Relaxed point defects in ZnGaPt (Pnma)

Each is one defect in a periodic cell, named by the atoms that it adds and removes. Nearby atoms may have rearranged, and its site needn't be the most stable one. Unless it was free, the lattice is the bulk crystal's, which may come from another functional.

One Ga vacancy (Ga15Pt16Zn16), relaxed in r2SCAN:
47
Lattice="-5.6409 -7.8385 0 5.6409 -7.8385 0 5.6409 0 8.2754" pbc="T T T"
Ga 0.974 -10.745 0.319
Ga 0.933 -6.859 0.297
Ga 0.974 -2.972 0.319
Zn 2.3 -12.902 1.209
Zn -3.341 -8.654 1.209
Pt -1.365 -10.808 1.307
Pt 4.276 -10.748 1.307
Zn 2.503 -8.799 1.277
Pt -1.411 -6.859 1.294
Zn 2.503 -4.918 1.277
Pt 4.289 -6.859 1.372
Pt 1.492 -10.812 2.817
Zn -0.338 -8.844 2.759
Zn 5.319 -8.794 2.821
Pt 1.417 -6.859 2.809
Zn -0.338 -4.874 2.759
Zn 5.319 -4.924 2.821
Pt 1.492 -2.905 2.817
Pt 1.45 -14.697 2.907
Ga 3.801 -10.773 3.846
Ga -1.794 -6.859 3.817
Ga 3.801 -2.944 3.846
Ga 3.752 -6.859 3.852
Ga 1.83 -8.808 4.404
Ga 1.83 -4.909 4.404
Ga 1.94 -12.749 4.461
Ga 7.581 -8.807 4.461
Zn 0.334 -10.839 5.42
Zn 5.975 -10.717 5.42
Pt 4.271 -12.773 5.467
Pt 4.138 -8.811 5.476
Zn 5.942 -6.859 5.458
Pt 4.138 -4.907 5.476
Pt 4.271 -0.944 5.467
Zn 0.439 -6.859 5.701
Pt 1.458 -8.964 6.91
Pt 6.979 -8.802 6.949
Pt 6.979 -4.915 6.949
Pt 1.458 -4.754 6.91
Zn 3.251 -10.905 7.024
Zn 8.829 -6.859 7.006
Zn 3.251 -2.813 7.024
Zn 2.977 -6.859 7.107
Ga 4.913 -12.891 8.046
Ga 4.628 -8.832 7.978
Ga 4.628 -4.885 7.978
Ga 4.913 -0.826 8.046
